Relaxed structures from a DFT study of Ir on Si's site in SiC (P63mc)

They can include metastable forms and reference structures, such as a clean host or a free molecule. Learned potentials proposed many of the starting structures, and made any amorphous part.

A periodic cell (C80IrSi79, charge -1, net moment 2 μB), relaxed in HSE06:
160
Lattice="-6.1558 10.6622 0 7.6948 -2.6655 -10.0772 -12.3116 -5.3311 0" pbc="T T T"
Si -3.084 -5.336 -10.053
Si 0.006 -5.335 -10.051
Si -1.537 -2.687 -10.069
Si -3.076 5.33 -10.075
C -6.162 -5.336 -8.19
C -3.095 -5.343 -8.16
C -7.693 -2.666 -8.193
C -4.613 -2.666 -8.194
C -1.538 -2.661 -8.172
C 1.539 -2.666 -8.187
C 4.615 -2.666 -8.187
C -9.233 0.002 -8.195
C -6.152 0.001 -8.195
C -3.076 -0.003 -8.191
C -0.001 -0.005 -8.195
C 3.075 0.001 -8.189
C -10.78 2.665 -8.194
C -7.691 2.669 -8.195
C -4.613 2.663 -8.187
C -1.541 2.664 -8.194
C 1.538 2.664 -8.193
C -6.137 5.321 -8.158
C -3.074 5.328 -8.184
C -0.002 5.33 -8.194
Si -6.15 -3.558 -7.565
Si -3.077 -3.559 -7.554
Si 0.002 -3.558 -7.553
Si -7.69 -0.887 -7.565
Si -4.616 -0.891 -7.56
Si -1.539 -0.891 -7.553
Si 1.538 -0.888 -7.557
Si 4.613 -0.887 -7.555
Si -9.234 1.786 -7.571
Si -6.156 1.778 -7.56
Si -3.078 1.773 -7.559
Si -0.005 1.772 -7.566
Si 3.078 1.779 -7.554
Si -7.694 4.444 -7.553
Si -1.537 4.44 -7.557
Si 1.537 4.443 -7.564
Si -3.079 7.107 -7.556
Si -0.002 7.106 -7.558
Si -4.626 -6.224 -7.546
Si -4.609 4.437 -7.543
C -7.698 -6.216 -5.66
C -6.144 -3.559 -5.682
C -3.075 -3.555 -5.66
C -9.234 -3.546 -5.662
C -10.78 -0.883 -5.679
C -7.687 -0.882 -5.681
C -4.616 -0.89 -5.665
C -1.54 -0.889 -5.659
C 1.539 -0.884 -5.661
C -12.314 1.778 -5.664
C -9.234 1.794 -5.692
C -6.157 1.778 -5.665
C -3.082 1.775 -5.665
C -0.013 1.771 -5.684
C -10.779 4.439 -5.656
C -7.692 4.444 -5.658
C -4.61 4.439 -5.652
C -1.539 4.441 -5.663
C -6.151 7.11 -5.657
C -3.077 7.109 -5.661
Si -9.233 0.006 -5.072
Si -9.235 -5.317 -5.033
Si -6.156 -5.327 -5.039
Si -7.684 -2.655 -5.044
Si -4.614 -2.668 -5.037
Si -1.537 -2.666 -5.038
Si -6.156 -0.001 -5.04
Si -3.079 -0.002 -5.038
Si -0.003 0.004 -5.04
Si -13.85 2.67 -5.038
Si -10.771 2.663 -5.041
Si -7.698 2.665 -5.042
Si -4.619 2.663 -5.036
Si -1.542 2.663 -5.038
Si 1.528 2.675 -5.043
Si -9.235 5.329 -5.039
Si -6.153 5.332 -5.037
Si -3.075 5.331 -5.035
Si 0.001 5.33 -5.039
Si -4.615 8.001 -5.037
C -10.923 -2.706 -3.194
C -7.55 -2.7 -3.193
C -12.325 0.002 -3.152
C -6.143 0.002 -3.153
C -0.013 -0.012 -3.152
C -9.231 0.109 -3.237
C -10.777 2.672 -3.152
C -7.69 2.678 -3.152
C -1.577 2.668 -3.15
C -12.302 5.324 -3.151
C -9.234 -5.313 -3.143
C -4.581 -2.664 -3.149
C -3.078 -0.001 -3.149
C -13.852 2.673 -3.149
C -4.628 2.667 -3.148
C -9.231 5.329 -3.15
C -6.151 5.336 -3.148
C -3.081 5.336 -3.147
C -7.685 7.992 -3.149
C -4.611 8.003 -3.149
Si -10.795 -4.438 -2.514
Si -7.675 -4.436 -2.513
Si -12.344 -1.777 -2.514
Ir -9.236 -1.781 -2.535
Si -6.125 -1.775 -2.512
Si -3.063 -1.778 -2.52
Si -13.852 0.894 -2.52
Si -10.777 0.886 -2.53
Si -7.688 0.887 -2.53
Si -4.617 0.89 -2.52
Si -1.545 0.893 -2.522
Si -15.387 3.569 -2.52
Si -12.307 3.556 -2.522
Si -9.234 3.551 -2.523
Si -6.16 3.559 -2.521
Si -3.095 3.555 -2.52
Si -10.767 6.223 -2.521
Si -7.694 6.218 -2.521
Si -4.615 6.226 -2.52
Si -6.155 8.882 -2.521
C -10.78 -4.445 -0.62
C -12.321 -1.781 -0.618
C -6.147 -1.78 -0.616
C -13.85 0.889 -0.625
C -10.767 0.88 -0.632
C -7.697 0.88 -0.632
C -4.618 0.888 -0.623
C -1.543 0.888 -0.627
C -15.387 3.558 -0.625
C -12.307 3.552 -0.626
C -9.233 3.551 -0.627
C -6.159 3.553 -0.626
C -3.084 3.554 -0.624
C -13.842 6.219 -0.619
C -10.77 6.219 -0.625
C -7.695 6.218 -0.626
C -4.617 6.221 -0.626
C -9.23 8.885 -0.624
C -6.156 8.884 -0.626
C -9.233 -1.811 -0.465
Si -12.307 -0.005 -0.006
Si -6.16 -0.006 -0.003
Si -3.079 0 -0.001
Si -0.004 0.001 -0.004
Si -13.848 2.667 -0.005
Si -10.77 2.655 -0.006
Si -7.697 2.655 -0.007
Si -4.62 2.665 0
Si -1.542 2.664 -0.001
Si -15.388 5.34 -0.005
Si -12.309 5.329 -0.001
Si -9.235 5.328 -0.005
Si -6.156 5.329 -0.003
Si -3.077 5.331 -0.003
Si -7.694 7.996 -0.003
Si -4.615 7.999 -0.004
